Relaxed structures: F-43m InP(110) on Fm-3m Ba2MgWO6(100)

4 cells of InP(110) on 3 of Ba2MgWO6(100), with [1-10] along [001]; the film is strained by +2.9% and −3.0% in the plane and −0.5% along its normal. The learned potential PET-MAD placed the film on the substrate, for up to three pairs of terminations. DFT then relaxed up to 6 Å on each side of the interface, with the rest of the substrate held and the rest of the film rigid, and the same atoms of each slab alone.

The interface (30 Ba, 44 In, 15 Mg, 90 O, 44 P and 15 W atoms), relaxed in r2SCAN+rVV10:
238
Lattice="5.7104 5.7104 0 -11.4208 5.7104 0 0 0 56" pbc="T T F"
O -1.329 1.331 6.969
Mg -2.853 2.856 6.98
Mg 2.858 2.856 6.98
O -7.04 4.378 6.966
O -4.377 4.377 6.967
O -1.329 4.378 6.966
O 1.334 4.377 6.967
O -10.088 7.04 6.962
O -7.039 7.041 6.969
O -4.377 7.04 6.962
O -1.329 7.041 6.969
O 1.333 7.04 6.962
Mg -2.853 8.567 6.98
O -7.04 10.089 6.966
O -4.377 10.087 6.967
W -11.419 5.709 7.142
W -5.708 5.709 7.142
W 0.002 5.709 7.142
Ba -5.708 2.855 8.924
Ba 0.002 2.855 8.924
Ba -8.563 5.713 8.922
Ba -2.852 5.713 8.922
Ba 2.858 5.713 8.922
Ba -5.708 8.565 8.924
O -11.417 5.709 8.973
O -5.707 5.709 8.973
O 0.004 5.709 8.973
O -2.856 2.853 9.065
O -8.566 8.564 9.065
O -2.856 8.564 9.065
O -1.494 1.49 11.007
O 1.493 1.492 11.006
W -2.856 2.855 11
W 2.855 2.855 11
O -7.202 4.215 11.005
O -4.217 4.217 11.006
O -1.491 4.215 11.005
O 1.493 4.217 11.006
O -7.205 7.2 11.007
O -4.217 7.203 11.006
O -1.494 7.2 11.007
O 1.493 7.203 11.006
W -2.856 8.566 11
O -7.202 9.926 11.005
O -4.217 9.927 11.006
Mg -5.711 5.71 11.054
Mg -0.001 5.71 11.054
Mg 5.71 5.71 11.054
O -2.855 2.855 12.935
O 2.855 2.855 12.935
O -2.855 8.566 12.935
Ba -5.71 2.855 13.024
Ba 0 2.855 13.024
Ba -8.566 5.71 13.024
Ba -2.855 5.71 13.024
Ba 2.855 5.71 13.024
Ba -5.71 8.566 13.024
O 0 0 13.113
O -5.71 5.71 13.113
O 0 5.71 13.113
W 0 0 15.043
O -1.365 1.365 15.043
O 1.365 1.365 15.043
Mg -2.855 2.855 15.043
Mg 2.855 2.855 15.043
O -7.075 4.346 15.043
O -4.346 4.346 15.043
O -1.365 4.346 15.043
O 1.365 4.346 15.043
O 4.346 4.346 15.043
W -5.71 5.71 15.043
W 0 5.71 15.043
O -7.075 7.075 15.043
O -4.346 7.075 15.043
O -1.365 7.075 15.043
O 1.365 7.075 15.043
Mg -2.855 8.566 15.043
O -4.346 10.056 15.043
O 0 0 16.973
O -5.71 5.71 16.973
O 0 5.71 16.973
Ba -5.71 2.855 17.062
Ba 0 2.855 17.062
Ba -8.566 5.71 17.062
Ba -2.855 5.71 17.062
Ba 2.855 5.71 17.062
Ba -5.71 8.566 17.062
O -2.855 2.855 17.151
O 2.855 2.855 17.151
O -2.855 8.566 17.151
Mg 0 0 19.081
O -1.49 1.49 19.081
O 1.49 1.49 19.081
W -2.855 2.855 19.081
W 2.855 2.855 19.081
O -7.201 4.22 19.081
O -4.22 4.22 19.081
O -1.49 4.22 19.081
O 1.49 4.22 19.081
O 4.22 4.22 19.081
Mg -5.71 5.71 19.081
Mg 0 5.71 19.081
O -7.201 7.201 19.081
O -4.22 7.201 19.081
O -1.49 7.201 19.081
O 1.49 7.201 19.081
W -2.855 8.566 19.081
O -4.22 9.93 19.081
O -2.86 2.86 21.02
O 2.854 2.856 21.002
O -2.847 8.558 21.007
Ba -0.005 2.866 21.107
Ba -8.572 5.722 21.088
Ba -2.835 5.693 21.124
Ba 2.844 5.716 21.107
Ba 0.017 8.546 21.124
Ba -5.722 8.572 21.088
O -5.649 5.649 21.226
O -5.71 11.419 21.152
O -0.056 5.766 21.253
Mg -2.875 8.587 23.011
W -0.014 0.014 23.1
O -1.372 1.373 23.111
O 1.352 1.366 23.05
Mg 2.842 2.867 23.126
O 1.343 4.367 23.085
O 4.343 4.358 23.051
O -7.047 7.046 23.062
O -4.336 10.047 23.111
Mg -2.824 2.824 23.165
O -7.076 4.321 23.175
O -1.386 4.353 23.221
W -5.698 5.699 23.16
W 0.012 5.698 23.217
O -4.322 7.077 23.174
O 1.357 7.096 23.22
O -4.314 4.315 23.255
O -1.403 7.114 23.285
O -0.005 0.004 24.98
O 2.827 2.878 25.103
O -5.731 5.732 25.059
O 0.048 5.664 25.097
Ba -8.592 5.812 25.069
Ba -5.814 8.591 25.068
Ba -2.868 5.786 25.171
Ba -0.06 8.577 25.167
Ba 0.16 2.776 25.259
Ba 2.933 5.547 25.258
O -2.56 2.551 25.767
O -3.15 8.848 26.032
In -2.707 2.698 27.892
P -9.353 6.349 28.045
P -6.357 9.346 28.046
In -3.751 9.454 27.971
P -2.175 5.127 28.149
P 0.574 7.877 28.149
In -7.041 7.034 28.628
In 0.178 5.524 28.721
P -1.464 1.456 29.963
In 1.06 1.613 30.153
P 1.569 4.134 30.24
In 4.089 4.642 30.154
P -5.668 5.66 30.243
P -2.819 8.521 30.185
In -6.033 3.15 30.287
In -3.157 6.025 30.286
In -2.398 2.39 32.19
P -2.083 4.915 32.304
In 0.434 5.268 32.287
P -9.264 6.377 32.27
In -6.746 6.737 32.306
P 0.788 7.785 32.304
P -6.385 9.256 32.271
In -3.867 9.569 32.257
P -1.381 1.373 34.344
In 1.133 1.713 34.344
In -6.005 3.14 34.344
P 1.474 4.229 34.344
In 3.989 4.568 34.344
P -5.664 5.656 34.344
In -3.15 5.995 34.344
P -2.809 8.511 34.344
In -2.436 2.426 36.415
P -2.095 4.942 36.414
In 0.419 5.282 36.415
P -9.233 6.37 36.414
In -6.719 6.709 36.415
P 0.76 7.798 36.414
P -6.378 9.225 36.414
In -3.863 9.564 36.415
P -1.381 1.373 38.485
In 1.133 1.713 38.485
In -6.005 3.14 38.485
P 1.474 4.229 38.485
In 3.989 4.568 38.485
P -5.664 5.656 38.485
In -3.15 5.995 38.485
P -2.809 8.511 38.485
In -2.436 2.426 40.556
P -2.095 4.942 40.556
In 0.419 5.282 40.556
P -9.233 6.37 40.556
In -6.719 6.709 40.556
P 0.76 7.798 40.556
P -6.378 9.225 40.556
In -3.863 9.564 40.556
P -1.381 1.373 42.626
In 1.133 1.713 42.626
In -6.005 3.14 42.626
P 1.474 4.229 42.626
In 3.989 4.568 42.626
P -5.664 5.656 42.626
In -3.15 5.995 42.626
P -2.809 8.511 42.626
In -2.451 2.444 44.657
P -2.117 4.965 44.72
In 0.405 5.299 44.657
P -9.255 6.393 44.72
In -6.733 6.727 44.657
P 0.738 7.82 44.72
P -6.4 9.248 44.72
In -3.878 9.582 44.657
P -1.386 1.379 46.74
P 1.469 4.235 46.74
P -5.669 5.662 46.74
P -2.814 8.517 46.74
In 1.124 1.724 46.846
In -6.014 3.152 46.846
In 3.979 4.58 46.846
In -3.159 6.007 46.846
In -2.736 2.726 48.366
In 0.12 5.581 48.366
In -7.019 7.008 48.366
In -4.163 9.864 48.366
P -2.213 5.06 49.046
P -9.351 6.487 49.046
P 0.642 7.915 49.046
P -6.496 9.342 49.046

The strained slab of F-43m InP(110) alone (44 In and 44 P atoms), relaxed in r2SCAN+rVV10:
88
Lattice="5.7104 5.7104 0 -11.4208 5.7104 0 0 0 34.56" pbc="T T F"
P -2.217 5.061 6.702
P -9.354 6.489 6.702
P 0.638 7.917 6.702
P -6.5 9.344 6.702
In -2.734 2.724 7.39
In 0.121 5.579 7.39
In -7.017 7.007 7.39
In -4.162 9.862 7.39
In 1.135 1.71 8.902
In -6.003 3.138 8.902
In 3.99 4.565 8.902
In -3.148 5.993 8.902
P -1.381 1.371 9.02
P 1.474 4.226 9.02
P -5.664 5.653 9.02
P -2.808 8.509 9.02
P -2.115 4.961 11.041
P -9.253 6.388 11.042
P 0.74 7.816 11.042
P -6.398 9.244 11.042
In -2.448 2.438 11.099
In 0.408 5.293 11.099
In -6.73 6.721 11.099
In -3.875 9.576 11.099
P -1.379 1.369 13.139
In 1.136 1.708 13.139
In -6.002 3.136 13.139
P 1.476 4.225 13.139
In 3.991 4.564 13.139
P -5.662 5.652 13.139
In -3.147 5.991 13.139
P -2.807 8.507 13.139
In -2.433 2.422 15.21
P -2.093 4.938 15.209
In 0.422 5.277 15.21
P -9.231 6.366 15.209
In -6.716 6.705 15.21
P 0.762 7.794 15.209
P -6.376 9.221 15.209
In -3.861 9.56 15.21
P -1.379 1.369 17.28
In 1.136 1.708 17.28
In -6.002 3.136 17.28
P 1.476 4.225 17.28
In 3.991 4.564 17.28
P -5.662 5.652 17.28
In -3.147 5.991 17.28
P -2.807 8.507 17.28
In -2.433 2.422 19.351
P -2.093 4.938 19.351
In 0.422 5.277 19.351
P -9.231 6.366 19.351
In -6.716 6.705 19.351
P 0.762 7.794 19.351
P -6.376 9.221 19.351
In -3.861 9.56 19.351
P -1.379 1.369 21.421
In 1.136 1.708 21.421
In -6.002 3.136 21.421
P 1.476 4.225 21.421
In 3.991 4.564 21.421
P -5.662 5.652 21.421
In -3.147 5.991 21.421
P -2.807 8.507 21.421
In -2.448 2.44 23.452
P -2.115 4.961 23.515
In 0.407 5.295 23.452
P -9.253 6.389 23.515
In -6.731 6.723 23.452
P 0.74 7.816 23.515
P -6.398 9.244 23.515
In -3.876 9.578 23.452
P -1.384 1.375 25.535
P 1.471 4.231 25.535
P -5.667 5.658 25.535
P -2.812 8.513 25.535
In 1.126 1.72 25.641
In -6.012 3.148 25.641
In 3.981 4.576 25.641
In -3.157 6.003 25.641
In -2.733 2.721 27.16
In 0.122 5.577 27.16
In -7.016 7.004 27.16
In -4.161 9.859 27.16
P -2.211 5.055 27.841
P -9.349 6.483 27.841
P 0.644 7.911 27.841
P -6.494 9.338 27.841

The interface (30 Ba, 44 In, 15 Mg, 90 O, 44 P and 15 W atoms), relaxed in r2SCAN+rVV10:
238
Lattice="5.7104 5.7104 0 -11.4208 5.7104 0 0 0 56" pbc="T T F"
O -5.719 5.709 7.116
O -0.009 5.709 7.116
O 5.702 5.709 7.116
Ba -5.708 2.854 7.299
O -2.854 2.852 7.328
Ba 0.002 2.854 7.299
Ba -8.556 5.715 7.3
Ba -2.845 5.715 7.3
Ba 2.865 5.715 7.3
O -8.565 8.562 7.328
Ba -5.708 8.564 7.299
O -2.854 8.562 7.328
Mg 0 0 9.16
Mg -5.711 5.711 9.16
Mg 0 5.711 9.16
O -1.496 1.493 9.255
O 1.496 1.495 9.253
W -2.855 2.856 9.258
W 2.856 2.856 9.258
O -7.204 4.214 9.252
O -4.214 4.214 9.252
O -1.493 4.214 9.252
O 1.496 4.214 9.252
O -7.206 7.203 9.255
O -4.214 7.205 9.253
O -1.496 7.203 9.255
O 1.496 7.205 9.253
W -2.855 8.567 9.258
O -7.204 9.924 9.252
O -4.214 9.924 9.252
O -2.854 2.855 11.191
O 2.856 2.855 11.191
O -2.854 8.566 11.191
Ba -5.71 2.856 11.287
Ba 0 2.856 11.287
Ba -8.564 5.713 11.286
Ba -2.854 5.713 11.286
Ba 2.857 5.713 11.286
Ba -5.71 8.567 11.287
O -5.71 5.708 11.379
O 0.001 5.708 11.379
O -5.71 11.418 11.379
W 0 0 13.301
O -1.365 1.365 13.301
O 1.365 1.365 13.301
Mg -2.855 2.855 13.301
Mg 2.855 2.855 13.301
O -7.075 4.346 13.301
O -4.346 4.346 13.301
O -1.365 4.346 13.301
O 1.365 4.346 13.301
O 4.346 4.346 13.301
W -5.71 5.71 13.301
W 0 5.71 13.301
O -7.075 7.075 13.301
O -4.346 7.075 13.301
O -1.365 7.075 13.301
O 1.365 7.075 13.301
Mg -2.855 8.566 13.301
O -4.346 10.056 13.301
O 0 0 15.231
O -5.71 5.71 15.231
O 0 5.71 15.231
Ba -5.71 2.855 15.32
Ba 0 2.855 15.32
Ba -8.566 5.71 15.32
Ba -2.855 5.71 15.32
Ba 2.855 5.71 15.32
Ba -5.71 8.566 15.32
O -2.855 2.855 15.409
O 2.855 2.855 15.409
O -2.855 8.566 15.409
Mg 0 0 17.339
O -1.49 1.49 17.339
O 1.49 1.49 17.339
W -2.855 2.855 17.339
W 2.855 2.855 17.339
O -7.201 4.22 17.339
O -4.22 4.22 17.339
O -1.49 4.22 17.339
O 1.49 4.22 17.339
O 4.22 4.22 17.339
Mg -5.71 5.71 17.339
Mg 0 5.71 17.339
O -7.201 7.201 17.339
O -4.22 7.201 17.339
O -1.49 7.201 17.339
O 1.49 7.201 17.339
W -2.855 8.566 17.339
O -4.22 9.93 17.339
O -2.855 2.855 19.269
O 2.855 2.855 19.269
O -2.855 8.566 19.269
O 0 0 19.447
Ba -5.71 2.855 19.358
Ba 0 2.855 19.358
Ba -8.566 5.71 19.358
O -5.71 5.71 19.447
Ba -2.855 5.71 19.358
O 0 5.71 19.447
Ba 2.855 5.71 19.358
Ba -5.71 8.566 19.358
Mg 2.854 2.857 21.348
O -4.345 10.052 21.349
O -1.361 1.357 21.374
Mg -2.868 2.864 21.361
O -7.073 4.349 21.38
O -4.344 4.344 21.369
O -1.366 4.346 21.38
O 1.357 4.353 21.385
W -11.416 5.708 21.371
W -5.692 5.696 21.378
W -0.015 5.727 21.383
O -10.054 7.073 21.386
O -7.068 7.069 21.39
O -4.35 7.073 21.382
O -1.369 7.079 21.356
O 1.364 7.074 21.382
Mg -2.844 8.55 21.352
O -7.069 10.057 21.402
O -11.371 5.695 23.314
O -5.687 5.685 23.32
O -0.042 5.747 23.311
Ba -0.062 2.898 23.368
Ba -8.52 5.653 23.356
Ba 2.823 5.75 23.394
Ba -5.673 8.537 23.389
O -2.858 8.56 23.433
O -2.879 2.869 23.469
Ba -2.854 5.702 23.523
O -8.554 8.556 23.498
Ba 0.005 8.554 23.522
O -1.41 1.402 25.174
O 1.493 4.167 25.178
Mg -11.316 5.785 25.344
O -7.305 7.24 25.28
W -2.902 8.607 25.333
O -4.261 9.981 25.29
W -2.812 2.801 25.366
W 2.809 2.846 25.35
O -1.47 4.134 25.401
O -7.253 4.222 25.351
Mg -5.779 5.765 25.422
O 1.568 7.163 25.398
O -4.241 7.256 25.351
Mg 0.007 5.689 25.48
O -1.57 7.265 25.492
O -4.125 4.111 25.585
O 1.499 1.66 26.052
O 3.963 4.102 26.114
P -1.973 1.941 27.831
P 0.829 4.857 27.915
In 0.502 2.388 27.965
In 3.3 5.169 27.964
P -6.005 5.994 27.994
P -3.083 8.781 27.981
In -6.435 3.618 28.476
In -3.629 6.422 28.477
P -9.684 6.807 29.868
P -6.825 9.666 29.875
In -4.301 9.994 29.895
In -7.158 7.142 29.95
In -2.749 2.727 30.098
In 0.092 5.597 30.168
P -2.4 5.22 30.253
P 0.468 8.089 30.251
P -3.25 8.942 32.045
In 0.794 2.034 32.078
In 3.659 4.9 32.081
P -6.106 6.086 32.074
P -1.713 1.697 32.164
In -6.434 3.562 32.175
P 1.154 4.539 32.193
In -3.582 6.415 32.175
In -2.814 2.795 34.192
P -2.474 5.312 34.192
In 0.041 5.651 34.192
P -9.612 6.739 34.192
In -7.097 7.078 34.192
P 0.382 8.167 34.192
P -6.757 9.594 34.192
In -4.242 9.933 34.192
P -1.76 1.743 36.263
In 0.755 2.082 36.263
In -6.383 3.509 36.263
P 1.095 4.598 36.263
In 3.61 4.937 36.263
P -6.043 6.025 36.263
In -3.528 6.364 36.263
P -3.187 8.881 36.263
In -2.814 2.795 38.334
P -2.474 5.312 38.333
In 0.041 5.651 38.334
P -9.612 6.739 38.333
In -7.097 7.078 38.334
P 0.382 8.167 38.333
P -6.757 9.594 38.333
In -4.242 9.933 38.334
P -1.76 1.743 40.404
In 0.755 2.082 40.404
In -6.383 3.509 40.404
P 1.095 4.598 40.404
In 3.61 4.937 40.404
P -6.043 6.025 40.404
In -3.528 6.364 40.404
P -3.187 8.881 40.404
In -2.814 2.795 42.475
P -2.474 5.312 42.474
In 0.041 5.651 42.475
P -9.612 6.739 42.474
In -7.097 7.078 42.475
P 0.382 8.167 42.474
P -6.757 9.594 42.474
In -4.242 9.933 42.475
In 0.74 2.099 44.505
In -6.398 3.527 44.505
In 3.595 4.955 44.505
In -3.543 6.382 44.505
P -1.782 1.765 44.568
P 1.073 4.62 44.568
P -6.065 6.048 44.568
P -3.209 8.903 44.568
P -2.479 5.317 46.588
P -9.617 6.745 46.588
P 0.377 8.173 46.588
P -6.761 9.6 46.588
In -2.824 2.807 46.694
In 0.031 5.663 46.694
In -7.107 7.09 46.694
In -4.251 9.945 46.694
In 0.455 2.381 48.214
In -6.683 3.808 48.214
In 3.31 5.236 48.214
In -3.828 6.664 48.214
P -1.878 1.86 48.895
P 0.977 4.715 48.895
P -6.161 6.142 48.895
P -3.305 8.998 48.895

The interface (30 Ba, 44 In, 15 Mg, 90 O, 44 P and 15 W atoms), relaxed in r2SCAN+rVV10:
238
Lattice="5.7104 5.7104 0 -11.4208 5.7104 0 0 0 57.6" pbc="T T F"
O -2.853 2.858 6.962
O 2.858 2.857 6.962
O -2.853 8.568 6.962
Ba -5.713 2.857 7.096
Ba -0.002 2.857 7.096
Ba -5.713 8.568 7.096
W -2.855 2.855 8.787
W 2.855 2.855 8.787
W -2.855 8.565 8.787
O -1.428 1.503 8.853
O 1.432 1.504 8.852
O -7.14 4.206 8.853
O -4.278 4.206 8.854
O -1.429 4.206 8.853
O 1.432 4.206 8.854
O -7.139 7.213 8.853
O -4.279 7.214 8.852
O -1.428 7.213 8.853
O 1.432 7.214 8.852
O -7.139 9.917 8.853
O -4.278 9.916 8.854
Mg 0.001 0.001 9.081
Mg -5.709 5.711 9.081
Mg 0.001 5.711 9.081
O -2.854 2.855 10.776
O -8.564 8.565 10.776
O -2.854 8.565 10.776
Ba -5.711 2.856 10.938
Ba 0 2.856 10.938
Ba -8.566 5.711 10.851
Ba -2.855 5.711 10.851
Ba 2.855 5.711 10.851
Ba -5.711 8.567 10.938
O -5.71 5.708 11.041
O 0 5.708 11.041
O -5.71 11.418 11.041
W 0 0 12.956
O -1.365 1.365 12.956
O 1.365 1.365 12.956
Mg -2.855 2.855 12.956
Mg 2.855 2.855 12.956
O -7.075 4.346 12.956
O -4.346 4.346 12.956
O -1.365 4.346 12.956
O 1.365 4.346 12.956
O 4.346 4.346 12.956
W -5.71 5.71 12.956
W 0 5.71 12.956
O -7.075 7.075 12.956
O -4.346 7.075 12.956
O -1.365 7.075 12.956
O 1.365 7.075 12.956
Mg -2.855 8.566 12.956
O -4.346 10.056 12.956
O 0 0 14.886
O -5.71 5.71 14.886
O 0 5.71 14.886
Ba -5.71 2.855 14.975
Ba 0 2.855 14.975
Ba -8.566 5.71 14.975
Ba -2.855 5.71 14.975
Ba 2.855 5.71 14.975
Ba -5.71 8.566 14.975
O -2.855 2.855 15.064
O 2.855 2.855 15.064
O -2.855 8.566 15.064
Mg 0 0 16.994
O -1.49 1.49 16.994
O 1.49 1.49 16.994
W -2.855 2.855 16.994
W 2.855 2.855 16.994
O -7.201 4.22 16.994
O -4.22 4.22 16.994
O -1.49 4.22 16.994
O 1.49 4.22 16.994
O 4.22 4.22 16.994
Mg -5.71 5.71 16.994
Mg 0 5.71 16.994
O -7.201 7.201 16.994
O -4.22 7.201 16.994
O -1.49 7.201 16.994
O 1.49 7.201 16.994
W -2.855 8.566 16.994
O -4.22 9.93 16.994
O -2.855 2.855 18.924
O 2.855 2.855 18.924
O -2.855 8.566 18.924
Ba -5.71 2.855 19.013
Ba 0 2.855 19.013
Ba -8.566 5.71 19.013
Ba -2.855 5.71 19.013
Ba 2.855 5.71 19.013
Ba -5.71 8.566 19.013
O 0 0 19.102
O -5.71 5.71 19.102
O 0 5.71 19.102
W 0 0 21.032
O -1.365 1.365 21.032
O 1.365 1.365 21.032
Mg -2.855 2.855 21.032
Mg 2.855 2.855 21.032
O -7.075 4.346 21.032
O -4.346 4.346 21.032
O -1.365 4.346 21.032
O 1.365 4.346 21.032
O 4.346 4.346 21.032
W -5.71 5.71 21.032
W 0 5.71 21.032
O -7.075 7.075 21.032
O -4.346 7.075 21.032
O -1.365 7.075 21.032
O 1.365 7.075 21.032
Mg -2.855 8.566 21.032
O -4.346 10.056 21.032
O -5.687 5.686 22.949
O -0.021 0.027 22.951
O 0.006 5.712 22.966
Ba -5.724 8.567 23.022
Ba 0.029 2.853 23.068
Ba -8.57 5.718 23.128
O -2.864 8.563 23.147
Ba -0.02 8.564 23.05
O 2.844 2.86 23.175
Ba -2.854 5.72 23.15
Ba 2.858 5.69 23.162
O -2.852 2.856 23.346
Mg -0.001 0.004 24.911
Mg -5.717 5.704 24.901
Mg 0.002 5.698 24.941
O -7.16 4.206 25.046
O -4.303 9.914 25.044
O 1.437 1.504 25.116
O 1.439 4.199 25.127
O -7.138 7.208 25.088
O -4.277 7.203 25.068
O -1.465 7.207 25.075
W -2.89 8.568 25.125
O -7.144 9.918 25.08
O -1.441 1.513 25.237
O -1.442 4.198 25.236
W -8.547 8.561 25.173
W -2.836 2.857 25.257
O -4.238 4.197 25.263
O 1.472 7.222 25.262
Ba -5.685 8.566 26.863
O -2.912 8.642 26.948
Ba -0.16 8.564 26.867
Ba 0.116 2.813 26.985
O -8.508 8.556 26.988
O -2.747 2.85 27.289
In -2.929 3.364 29.335
P -2.438 5.861 29.362
P -9.657 7.092 29.614
P -6.715 10.062 29.611
P -5.333 2.893 29.884
In -0.16 6.222 30.283
In -7.366 7.737 30.255
In -4.348 10.463 30.317
P -1.747 2.199 31.554
In -3.362 6.603 31.645
In 3.713 5.402 31.737
In 0.766 2.348 31.779
P -5.91 6.409 31.832
In -6.262 3.909 31.949
P 1.224 4.862 31.855
P -3.038 9.13 31.939
In -2.661 3.108 33.796
P -2.393 5.642 33.845
P -6.688 9.993 33.846
P -5.183 2.78 33.948
In 0.126 5.98 33.909
P -9.516 7.081 33.874
In -6.99 7.467 33.917
In -4.168 10.276 33.938
P -1.651 2.081 35.956
In 0.863 2.42 35.956
In -6.275 3.848 35.956
P 1.204 4.936 35.956
In 3.718 5.276 35.956
P -5.934 6.364 35.956
In -3.42 6.703 35.956
P -3.079 9.219 35.956
P -5.22 2.795 38.026
In -2.706 3.134 38.027
P -2.365 5.65 38.026
In 0.149 5.99 38.027
P -9.503 7.078 38.026
In -6.989 7.417 38.027
P -6.648 9.933 38.026
In -4.133 10.272 38.027
P -1.651 2.081 40.097
In 0.863 2.42 40.097
In -6.275 3.848 40.097
P 1.204 4.936 40.097
In 3.718 5.276 40.097
P -5.934 6.364 40.097
In -3.42 6.703 40.097
P -3.079 9.219 40.097
P -5.22 2.795 42.168
In -2.706 3.134 42.168
P -2.365 5.65 42.168
In 0.149 5.99 42.168
P -9.503 7.078 42.168
In -6.989 7.417 42.168
P -6.648 9.933 42.168
In -4.133 10.272 42.168
P -1.651 2.081 44.238
In 0.863 2.42 44.238
In -6.275 3.848 44.238
P 1.204 4.936 44.238
In 3.718 5.276 44.238
P -5.934 6.364 44.238
In -3.42 6.703 44.238
P -3.079 9.219 44.238
P -5.242 2.818 46.332
In -2.721 3.152 46.269
P -2.387 5.673 46.332
In 0.135 6.007 46.269
P -9.525 7.101 46.332
In -7.003 7.435 46.269
P -6.67 9.956 46.332
In -4.148 10.29 46.269
P -1.656 2.087 48.352
P 1.199 4.943 48.352
P -5.939 6.37 48.352
P -3.084 9.225 48.352
In 0.854 2.432 48.458
In -6.284 3.86 48.458
In 3.709 5.288 48.458
In -3.429 6.715 48.458
In -3.006 3.433 49.978
In -0.151 6.289 49.978
In -7.288 7.716 49.978
In -4.433 10.572 49.978
P -5.338 2.912 50.658
P -2.483 5.767 50.658
P -9.621 7.195 50.658
P -6.766 10.05 50.658
